Relaxed point defects in Cu2Al2Si5Se10 (C2)

Each is one defect in a periodic cell, named by the atoms that it adds and removes. Nearby atoms may have rearranged, and its site needn't be the most stable one. Unless it was free, the lattice is the bulk crystal's, which may come from another functional.

Se in place of one Cu atom (Al6Cu5Se31Si15, charge -2, atomic moments summing to 0.6 μB), loosely relaxed in r2SCAN+rVV10:
57
Lattice="0 -10.6641 0 8.0532 0 8.0945 -8.0728 -5.332 8.1123" pbc="T T T"
Si -0.038 -10.598 0.058
Si 1.327 -9.203 1.485
Se 0.052 -2.795 2.399
Se 0.033 -7.713 2.599
Se 2.566 -10.667 2.759
Se -2.645 -5.41 2.791
Se -1.46 -10.558 3.359
Al -3.619 -11.741 3.799
Al 1.496 -6.582 4.05
Al 0.879 -1.238 4.031
Cu 4.014 -9.262 4.066
Cu 4.011 -3.975 4.111
Cu -1.27 -3.853 4.069
Al -4.118 -6.682 4.158
Se -5.25 -10.696 5.317
Se 2.598 -2.523 5.382
Se -2.688 -13.27 5.528
Se 5.344 -10.676 5.51
Se -2.604 -7.96 5.459
Se 0.005 -5.357 5.476
Se 5.429 -5.22 5.54
Se 2.673 -8.011 5.584
Se -5.305 -5.287 5.691
Se 0.253 -10.604 5.985
Si -4.014 -9.268 6.633
Si 1.337 -3.912 6.676
Si -1.273 -12.022 6.844
Si -6.705 -6.681 6.828
Si 4.074 -6.623 6.75
Si -2.697 -10.609 8.137
Se -5.464 -8.175 8.072
Se 5.426 -7.919 8.061
Si 2.684 -5.255 8.134
Se -0.122 -2.889 8.14
Se -5.274 -13.453 8.166
Se -0.034 -7.987 8.192
Se 5.554 -3.048 8.174
Si -4.076 -11.995 9.481
Si 1.28 -6.625 9.497
Si 6.514 -1.245 9.501
Se 4.395 -10.822 9.587
Si -1.361 -9.247 9.594
Si 4.09 -4.02 9.604
Se -2.666 -13.394 10.655
Se -5.365 -10.525 10.658
Se 2.705 -7.988 10.652
Se -0.056 -5.225 10.732
Se 0.009 -10.67 10.783
Se -2.726 -7.861 10.823
Se 2.765 -2.714 10.934
Al -1.472 -11.981 12.154
Cu 1.36 -9.224 12.181
Al -1.229 -6.63 12.246
Cu 1.368 -4.111 12.267
Se 0.044 -13.215 13.554
Se -0.042 -8.069 13.717
Si -1.347 -14.572 14.786

Se in place of one Al atom (Al5Cu6Se31Si15, charge +1), relaxed in r2SCAN+rVV10:
57
Lattice="0 -10.6641 0 8.0532 0 8.0945 -8.0728 -5.332 8.1123" pbc="T T T"
Si 0.012 -10.627 0.02
Si 1.373 -9.286 1.45
Se 0.018 -2.756 2.464
Se -0.018 -7.932 2.667
Cu -1.34 -9.421 4.034
Al 1.48 -6.662 4.046
Cu -1.358 -3.934 4.017
Al 1.207 -1.352 3.991
Al -3.932 -11.971 4.056
Se -2.626 -7.897 5.392
Se -0.019 -5.38 5.424
Se 2.738 -2.586 5.381
Se 0.053 -10.618 5.541
Se 2.693 -8.098 5.535
Se -5.458 -5.34 5.547
Se 5.437 -5.277 5.531
Se -2.758 -2.758 5.552
Si -3.997 -9.253 6.633
Si 1.348 -3.953 6.593
Si -1.303 -12.058 6.691
Si 4.096 -6.705 6.706
Si -6.628 -6.779 6.917
Si -2.688 -10.666 8.048
Se 5.345 -8.111 8.027
Si 2.705 -5.286 8.037
Se -0.006 -2.756 8.022
Se -5.375 -13.424 8.107
Se 0.016 -8.111 8.077
Se 5.305 -2.693 8.139
Se -5.102 -7.962 8.181
Si -4.103 -12.03 9.411
Si 1.292 -6.673 9.352
Si 6.641 -1.342 9.447
Si -1.31 -9.346 9.492
Si 4.016 -3.961 9.549
Se -0.112 -5.219 10.451
Se -2.666 -13.396 10.572
Se -5.442 -10.595 10.6
Se 5.29 -10.577 10.62
Se 2.617 -8.061 10.633
Se 5.363 -5.405 10.728
Se 2.617 -13.287 10.789
Se 0.03 -10.683 10.789
Se -2.681 -7.974 10.788
Se -5.353 -5.378 10.77
Al -1.48 -12.019 12.112
Cu -4.031 -9.425 12.108
Se -0.768 -7.03 12.121
Al 3.872 -6.666 12.129
Cu 1.254 -4.149 12.064
Cu -3.926 -14.643 12.195
Cu 1.109 -9.004 12.24
Se 0.032 -13.278 13.493
Se 2.637 -10.601 13.5
Se -2.67 -5.419 13.525
Se 0.033 -8.443 14.284
Si -1.345 -14.643 14.725

Se in place of one Al atom (Al5Cu6Se31Si15, charge -1), relaxed in r2SCAN+rVV10:
57
Lattice="0 -10.6641 0 8.0532 0 8.0945 -8.0728 -5.332 8.1123" pbc="T T T"
Si -0.001 -10.622 0.003
Si 1.381 -9.331 1.468
Se 0.021 -2.747 2.463
Se -0.003 -7.97 2.691
Cu -1.371 -9.435 4.023
Cu -1.339 -3.938 4.01
Al 1.214 -1.373 4.01
Al -3.923 -11.949 4.054
Cu 4.038 -9.265 4.101
Al 1.491 -6.678 4.067
Se -2.642 -7.923 5.396
Se -0.035 -5.395 5.414
Se 2.722 -2.655 5.358
Se -5.393 -10.674 5.49
Se 0.043 -10.618 5.516
Se -5.404 -5.286 5.521
Se 5.393 -5.208 5.455
Se -2.742 -2.751 5.514
Se 2.683 -8.044 5.629
Se 5.149 -10.606 5.767
Si 1.32 -3.973 6.615
Si -1.327 -12.04 6.685
Si -3.996 -9.265 6.681
Si 6.68 -9.194 6.746
Si 4.112 -6.596 6.736
Si -6.651 -6.726 6.819
Se -0.054 -2.751 8.002
Se -5.343 -13.494 8.13
Si -2.658 -10.659 8.08
Se 0.06 -8.192 8.114
Se -5.214 -7.957 8.127
Se 5.464 -7.81 8.138
Si 2.661 -5.289 8.088
Se 5.35 -2.781 8.139
Si -4.084 -12.052 9.418
Si 1.238 -6.691 9.399
Si 6.637 -1.36 9.422
Si -1.397 -9.29 9.553
Si 3.983 -3.95 9.573
Se -0.062 -5.167 10.386
Se -2.685 -13.431 10.624
Se -5.503 -10.659 10.557
Se 5.285 -10.573 10.576
Se 2.623 -8.081 10.64
Se -2.81 -7.972 10.572
Se 2.627 -13.208 10.769
Se -0.002 -10.714 10.776
Se -5.337 -5.405 10.798
Se 5.329 -5.383 10.77
Cu -4.051 -9.418 11.978
Cu 1.292 -4.114 12.038
Al -1.488 -11.995 12.115
Al 3.844 -6.697 12.131
Cu 1.27 -9.25 12.234
Se -0.984 -6.325 12.778
Se -0.015 -13.301 13.487
Se -0.013 -8.252 13.959

Se in place of one Al atom (Al5Cu6Se31Si15, charge -3), relaxed in r2SCAN+rVV10:
57
Lattice="0 -10.6641 0 8.0532 0 8.0945 -8.0728 -5.332 8.1123" pbc="T T T"
Si 1.269 -9.406 1.313
Se 0.02 -2.746 2.355
Se 0.005 -7.964 2.643
Al 1.206 -1.377 3.921
Cu -1.336 -9.463 3.957
Cu 3.94 -9.158 4.035
Al 1.484 -6.622 3.986
Cu -1.308 -3.884 3.953
Al -3.863 -11.999 4.054
Se -2.6 -7.942 5.312
Se 2.708 -2.646 5.297
Se -0.032 -5.346 5.358
Se -5.27 -10.691 5.472
Se 0.071 -10.631 5.478
Se -5.391 -5.35 5.513
Se -2.67 -2.764 5.536
Se 2.642 -7.891 5.618
Se 4.838 -10.297 5.934
Si 1.327 -3.955 6.595
Si -1.272 -12.033 6.705
Si -3.898 -9.265 6.672
Si 6.553 -9.09 6.736
Si 4.123 -6.489 6.735
Si -6.534 -6.852 6.848
Se -0.019 -2.755 8.026
Se -5.365 -13.488 8.069
Si -2.616 -10.655 8.088
Se 0.048 -8.176 8.115
Si 2.628 -5.262 8.095
Se 5.221 -2.796 8.122
Se -4.909 -7.844 8.161
Se 5.575 -7.548 8.152
Si 6.6 -1.38 9.301
Si -4.094 -12.063 9.356
Si 1.198 -6.643 9.423
Si -1.38 -9.255 9.588
Si 3.92 -3.948 9.619
Se -5.495 -10.618 10.469
Se 5.294 -10.618 10.544
Se 2.689 -8.083 10.53
Se -0.147 -5.348 10.549
Se -2.699 -13.416 10.591
Se 0.031 -10.718 10.746
Se -2.622 -7.908 10.775
Se -5.371 -5.363 10.752
Se 5.319 -5.354 10.793
Se 2.583 -13.274 10.905
Cu -4.063 -9.398 11.913
Al -1.484 -11.98 12.079
Cu 1.396 -9.251 12.136
Al 3.835 -6.726 12.092
Cu 1.186 -4.223 12.104
Se -0.057 -13.303 13.455
Se -2.671 -10.489 13.505
Se -1.404 -6.724 13.811
Se 0.335 -8.575 14.139
Si -0.183 -5.443 15.899

Se in place of one Al atom (Al5Cu6Se31Si15, charge -2, atomic moments summing to 0.6 μB), relaxed in r2SCAN+rVV10:
57
Lattice="0 -10.6641 0 8.0532 0 8.0945 -8.0728 -5.332 8.1123" pbc="T T T"
Si 1.338 -9.355 1.395
Se 0.034 -2.748 2.373
Se 0.002 -7.965 2.661
Al 1.204 -1.377 3.948
Al -3.875 -11.975 4.039
Cu -1.347 -9.462 3.974
Al 1.493 -6.635 4.011
Cu -1.313 -3.893 3.954
Cu 3.959 -9.17 4.058
Se -2.608 -7.929 5.324
Se 2.708 -2.651 5.311
Se -0.038 -5.364 5.363
Se 5.388 -5.182 5.417
Se -5.298 -10.692 5.487
Se 0.06 -10.631 5.492
Se -5.409 -5.323 5.511
Se -2.695 -2.762 5.512
Se 2.64 -7.947 5.631
Se 4.901 -10.393 5.896
Si 1.314 -3.961 6.593
Si -1.293 -12.045 6.695
Si -3.914 -9.255 6.672
Si 6.599 -9.149 6.743
Si 4.11 -6.532 6.744
Si -6.583 -6.801 6.843
Se -0.044 -2.77 8.019
Se -5.354 -13.492 8.083
Si -2.624 -10.66 8.081
Se 0.053 -8.175 8.119
Se -4.978 -7.852 8.14
Se 5.535 -7.643 8.146
Si 2.618 -5.276 8.09
Se 5.282 -2.772 8.122
Si 6.635 -1.358 9.338
Si -4.092 -12.054 9.376
Si 1.189 -6.652 9.444
Si -1.381 -9.273 9.572
Si 3.939 -3.945 9.573
Se -5.504 -10.627 10.488
Se 5.295 -10.592 10.535
Se -2.696 -13.419 10.597
Se 2.658 -8.079 10.58
Se -0.152 -5.322 10.565
Se -2.701 -7.942 10.686
Se 2.605 -13.24 10.83
Se 0.02 -10.72 10.764
Se -5.349 -5.382 10.769
Se 5.319 -5.35 10.764
Cu -4.065 -9.418 11.935
Al -1.489 -11.989 12.095
Al 3.837 -6.701 12.101
Cu 1.229 -4.171 12.062
Cu 1.368 -9.278 12.185
Se -1.301 -6.648 13.437
Se -0.05 -13.311 13.469
Se 0.242 -8.521 14.13
Si -0.061 -5.326 16.069

Se in place of one Si atom (Al6Cu6Se31Si14, charge +2), relaxed in r2SCAN+rVV10:
57
Lattice="0 -10.6641 0 8.0532 0 8.0945 -8.0728 -5.332 8.1123" pbc="T T T"
Si 2.072 -8.925 2.164
Se 0.024 -2.767 2.414
Se 0.086 -8.01 2.723
Cu 3.802 -9.243 3.837
Al -3.914 -11.99 4.045
Cu -1.364 -3.882 3.999
Cu -1.345 -9.412 4.08
Al 1.441 -6.538 4.105
Cu 4.037 -4.096 4.093
Al 1.15 -1.421 4.061
Se 5.204 -0.016 5.277
Se -2.678 -7.909 5.428
Se 2.693 -2.62 5.44
Se -0.092 -5.326 5.457
Se 0.057 -10.613 5.56
Se 2.606 -8.049 5.555
Se -5.408 -5.283 5.597
Se 5.439 -5.28 5.601
Se -2.744 -2.742 5.562
Si -4.076 -9.293 6.608
Si -1.32 -12.032 6.728
Si 4.063 -6.708 6.737
Si 1.293 -3.953 6.675
Se -5.573 -8.162 7.988
Se 5.286 -8.174 8.047
Se 7.927 -0.025 7.981
Si -2.678 -10.585 8.061
Se 0.024 -8.103 8.111
Si 2.654 -5.32 8.093
Se 5.319 -2.77 8.093
Se -0.046 -2.716 8.077
Se -5.266 -13.471 8.289
Si 1.274 -6.715 9.439
Si -4.02 -11.938 9.461
Si -1.31 -9.311 9.525
Si 6.551 -1.453 9.454
Si 4.008 -3.997 9.553
Se -2.652 -13.375 10.64
Se 5.34 -10.573 10.596
Se -5.424 -10.549 10.635
Se 2.683 -8.083 10.625
Se -5.339 -5.69 10.645
Se -0.084 -5.243 10.566
Se 0.018 -10.762 10.734
Se -2.761 -7.995 10.719
Se 5.38 -5.403 10.747
Se 2.638 -13.278 10.765
Al -1.305 -6.639 12.033
Cu 1.288 -9.281 12.139
Al 3.863 -6.662 12.127
Cu 1.298 -4.097 12.127
Al -1.451 -11.989 12.177
Se 2.628 -10.731 13.525
Se 0.011 -13.324 13.587
Se -0.198 -8.104 13.576
Si -1.536 -14.63 14.62
Si 1.296 -6.824 14.667

Se in place of one Si atom (Al6Cu6Se31Si14, charge -2), relaxed in r2SCAN+rVV10:
57
Lattice="0 -10.6641 0 8.0532 0 8.0945 -8.0728 -5.332 8.1123" pbc="T T T"
Si 1.333 -9.274 1.441
Si -1.414 -1.32 1.467
Se -0.018 -7.807 2.574
Se -0.024 -2.661 2.71
Se -2.711 -10.636 2.758
Cu -1.171 -9.302 4.031
Al 1.482 -6.634 4.065
Cu -1.504 -3.883 4.141
Al 1.211 -1.164 4.162
Al -3.729 -12.189 4.363
Se -2.699 -7.907 5.423
Se 0.021 -5.336 5.408
Se 2.752 -2.594 5.352
Se -5.385 -10.729 5.457
Se 0.328 -10.228 5.618
Se 2.722 -8.04 5.562
Se -5.465 -5.32 5.561
Se 5.473 -5.27 5.566
Se -3.079 -3.285 5.785
Se -1.73 -11.793 6.312
Si -4.13 -9.232 6.65
Si 1.398 -3.939 6.689
Si 4.132 -6.694 6.782
Si -2.779 -10.566 8.031
Se -5.406 -13.419 8.118
Si 8.004 -10.633 8.116
Se 5.372 -8.154 8.05
Se -5.495 -8.054 8.071
Se 0.026 -8.052 8.11
Si 2.718 -5.284 8.063
Se 0.372 -2.871 8.241
Se 5.392 -2.703 8.205
Si -4.093 -12.022 9.398
Si 1.294 -6.649 9.426
Si -1.309 -9.323 9.483
Si 3.991 -3.93 9.57
Se -2.645 -13.4 10.537
Se -5.4 -10.597 10.619
Se 2.68 -8.065 10.607
Se -0.089 -5.279 10.634
Se 0.016 -10.744 10.718
Se -2.706 -7.983 10.727
Se -5.373 -5.369 10.722
Se 5.357 -5.387 10.738
Se 2.725 -13.198 10.85
Cu -4.023 -14.569 12.094
Al -1.498 -12.005 12.102
Cu -4 -9.433 12.142
Cu 1.32 -9.288 12.134
Al -1.215 -6.724 12.141
Al 3.862 -6.655 12.127
Cu 1.332 -4.043 12.081
Se -0.001 -13.277 13.503
Se -2.719 -5.402 13.491
Se -0.112 -8.171 13.683
Si -1.374 -14.665 14.72
Si 1.247 -6.735 14.846

Se in place of one Si atom (Al6Cu6Se31Si14, charge -4), loosely relaxed in r2SCAN+rVV10:
57
Lattice="0 -10.6641 0 8.0532 0 8.0945 -8.0728 -5.332 8.1123" pbc="T T T"
Si -1.497 -1.218 1.542
Se -0.018 -7.917 2.597
Se 2.574 -5.307 2.634
Se 0.046 -2.574 2.579
Se -2.799 -10.732 2.98
Cu -1.284 -4.009 3.867
Al 1.467 -6.791 4.132
Al 1.259 -1.101 4.106
Cu -1.242 -9.349 4.158
Al -3.956 -6.06 4.236
Al -3.633 -12.42 4.648
Se 2.788 -2.58 5.284
Se 0.081 -5.368 5.406
Se -3.08 -4.009 5.387
Se -2.714 -7.787 5.484
Se 0.391 -10.289 5.574
Se 2.732 -8.169 5.618
Se 5.464 -5.243 5.593
Si -4.188 -9.173 6.59
Si 1.455 -3.921 6.649
Se -2.209 -12.114 6.709
Si 4.113 -6.706 6.765
Si -2.866 -10.467 8.039
Se 5.371 -8.163 8.041
Si 2.754 -5.25 8.048
Se -5.323 -13.374 8.101
Se -5.636 -8.166 8.064
Si 7.924 -10.613 8.155
Se 0.226 -8.096 8.15
Se 0.472 -2.812 8.2
Se 5.298 -2.49 8.182
Si -4.134 -11.89 9.429
Si -1.273 -9.292 9.422
Si -6.694 -14.606 9.488
Si 1.386 -6.6 9.482
Si 4.066 -3.912 9.523
Se 5.53 -5.461 10.368
Se -2.643 -13.285 10.524
Se -0.149 -5.248 10.545
Se -5.288 -5.365 10.614
Se 0.05 -10.689 10.71
Se -2.7 -7.975 10.667
Se 2.79 -7.732 10.869
Se 2.793 -13.307 10.951
Cu -4.016 -14.533 12.023
Al -1.488 -11.922 12.096
Cu -3.968 -9.434 12.099
Cu 1.378 -9.203 12.104
Al -1.204 -6.714 12.086
Cu 1.25 -4.082 12.065
Se -2.695 -5.369 13.419
Se -0.017 -13.233 13.483
Se 2.661 -10.722 13.502
Se -0.221 -8.237 13.633
Se 2.272 -5.332 13.826
Si -1.379 -14.644 14.696
Si 1.036 -6.832 14.926

Se in place of one Si atom (Al6Cu6Se31Si14, charge +1, atomic moments summing to 0.6 μB), relaxed in r2SCAN+rVV10:
57
Lattice="0 -10.6641 0 8.0532 0 8.0945 -8.0728 -5.332 8.1123" pbc="T T T"
Si 2.1 -8.758 2.245
Se 0.016 -2.775 2.435
Se -0.025 -7.986 2.674
Cu 3.829 -9.188 3.861
Al 1.449 -6.651 4.048
Cu -1.365 -3.9 4.01
Al 1.19 -1.373 4.019
Al -3.914 -12.001 4.052
Cu -1.371 -9.411 4.074
Cu 4.037 -4.097 4.085
Se 5.227 -0.025 5.298
Se -2.687 -7.914 5.433
Se -0.056 -5.359 5.414
Se 2.696 -2.61 5.42
Se 0.05 -10.61 5.54
Se 2.609 -8.069 5.622
Se -5.408 -5.294 5.605
Se 5.44 -5.286 5.594
Se -2.742 -2.75 5.565
Si -4.072 -9.302 6.62
Si 1.298 -3.966 6.627
Si -1.304 -12.036 6.717
Si 4.057 -6.703 6.743
Se -5.569 -8.169 7.999
Se 5.314 -8.154 8.047
Se 7.951 -0.016 8.009
Si -2.67 -10.604 8.063
Se 0.02 -8.114 8.12
Si 2.646 -5.311 8.086
Se 5.314 -2.769 8.108
Se -0.04 -2.746 8.053
Se -5.308 -13.444 8.259
Si -4.029 -11.972 9.44
Si 1.275 -6.716 9.435
Si -1.322 -9.314 9.538
Si 6.564 -1.459 9.465
Si 3.985 -3.994 9.557
Se -2.615 -13.387 10.604
Se -5.41 -10.577 10.644
Se 5.323 -10.592 10.594
Se 2.693 -8.082 10.617
Se -5.376 -5.625 10.622
Se -0.079 -5.254 10.577
Se -2.765 -7.983 10.726
Se 5.364 -5.395 10.748
Se 2.623 -13.278 10.781
Se 0.021 -10.747 10.75
Cu 1.304 -9.268 12.138
Al 3.86 -6.665 12.13
Al -1.304 -6.644 12.055
Cu 1.294 -4.105 12.141
Al -1.47 -12.001 12.156
Se 2.632 -10.726 13.521
Se 0.004 -13.32 13.58
Se -0.184 -8.113 13.587
Si -1.523 -14.646 14.629
Si 1.294 -6.825 14.692

Se in place of one Si atom (Al6Cu6Se31Si14, charge -1, atomic moments summing to 0.6 μB), relaxed in r2SCAN+rVV10:
57
Lattice="0 -10.6641 0 8.0532 0 8.0945 -8.0728 -5.332 8.1123" pbc="T T T"
Si 1.345 -9.283 1.451
Si -1.391 -1.332 1.468
Se -0.033 -7.884 2.636
Se -0.003 -2.663 2.716
Se -2.698 -10.646 2.767
Al 1.479 -6.639 4.044
Cu -1.506 -3.877 4.133
Al -3.897 -12.192 4.198
Cu -1.173 -9.397 4.152
Al 1.246 -1.166 4.151
Se -5.405 -10.726 5.446
Se -2.681 -7.914 5.437
Se 0 -5.359 5.405
Se 2.747 -2.607 5.397
Se 5.345 -0.054 5.4
Se 2.727 -8.023 5.547
Se -5.423 -5.313 5.571
Se 5.486 -5.243 5.56
Se 0.436 -10.238 5.677
Se -3.089 -3.135 5.707
Se -1.545 -11.807 6.435
Si -4.115 -9.251 6.635
Si 4.133 -6.67 6.742
Si 1.363 -3.965 6.655
Se -5.412 -13.403 8.129
Si -2.76 -10.558 8.065
Si 8.018 -10.631 8.118
Se -5.487 -8.084 8.066
Se 5.353 -8.117 8.052
Se 0.013 -8.046 8.122
Si 2.716 -5.297 8.071
Se 0.139 -2.863 8.118
Se 5.41 -2.707 8.202
Si -4.087 -12.026 9.415
Si 1.303 -6.671 9.438
Si -1.319 -9.295 9.515
Si 4.019 -3.953 9.553
Se -2.638 -13.4 10.55
Se -5.409 -10.589 10.612
Se 2.701 -8.076 10.603
Se -0.077 -5.271 10.619
Se 2.625 -13.243 10.742
Se 0.018 -10.731 10.717
Se -2.722 -7.953 10.744
Se -5.345 -5.381 10.711
Se 5.37 -5.393 10.741
Cu -4.023 -14.574 12.095
Al -1.487 -11.997 12.106
Cu -4.015 -9.428 12.147
Cu 1.324 -9.275 12.131
Al -1.229 -6.686 12.146
Al 3.873 -6.665 12.131
Cu 1.319 -4.073 12.116
Se 0.003 -13.272 13.513
Se -0.1 -8.134 13.664
Si -1.38 -14.645 14.737
Si 1.274 -6.731 14.845

Se in place of one Si atom (Al6Cu6Se31Si14, charge -3, atomic moments summing to 0.6 μB), loosely relaxed in r2SCAN+rVV10:
57
Lattice="0 -10.6641 0 8.0532 0 8.0945 -8.0728 -5.332 8.1123" pbc="T T T"
Si 1.367 -9.283 1.387
Si -1.504 -1.226 1.512
Se -0.009 -7.9 2.606
Se 0.034 -2.589 2.559
Se -2.792 -10.701 2.935
Cu -1.291 -4.006 3.867
Cu -1.233 -9.316 4.127
Al 1.492 -6.723 4.091
Al 1.227 -1.164 4.108
Al -3.973 -6.056 4.254
Al -3.641 -12.385 4.568
Se 2.776 -2.58 5.3
Se -5.358 -10.741 5.437
Se 0.08 -5.358 5.391
Se -3.062 -3.909 5.411
Se -2.701 -7.771 5.484
Se 0.233 -10.385 5.62
Se 2.729 -8.136 5.568
Se 5.416 -5.28 5.584
Se -2.022 -11.987 6.575
Si -4.162 -9.165 6.597
Si 1.448 -3.933 6.66
Si 4.094 -6.733 6.796
Si -2.843 -10.474 8.041
Se -5.351 -13.386 8.095
Si 7.934 -10.627 8.145
Se 5.349 -8.197 8.053
Se -5.596 -8.148 8.073
Si 2.739 -5.259 8.065
Se 0.209 -8.1 8.169
Se 0.478 -2.826 8.221
Se 5.294 -2.509 8.167
Si -4.135 -11.927 9.416
Si -1.264 -9.309 9.454
Si 1.377 -6.61 9.504
Si 4.052 -3.903 9.526
Se 5.504 -5.446 10.411
Se -2.636 -13.31 10.504
Se -0.148 -5.258 10.571
Se 0.056 -10.705 10.73
Se -5.476 -10.598 10.681
Se -2.7 -7.982 10.669
Se -5.332 -5.355 10.682
Se 2.772 -13.287 10.93
Se 2.79 -7.744 10.881
Cu -3.99 -14.534 12.03
Al -1.496 -11.945 12.097
Cu -3.98 -9.426 12.098
Cu 1.394 -9.225 12.122
Al -1.206 -6.73 12.101
Cu 1.256 -4.075 12.074
Se -2.693 -5.377 13.434
Se -0.024 -13.233 13.492
Se -0.205 -8.25 13.645
Se 2.295 -5.313 13.833
Si -1.377 -14.648 14.702
Si 1.064 -6.84 14.918
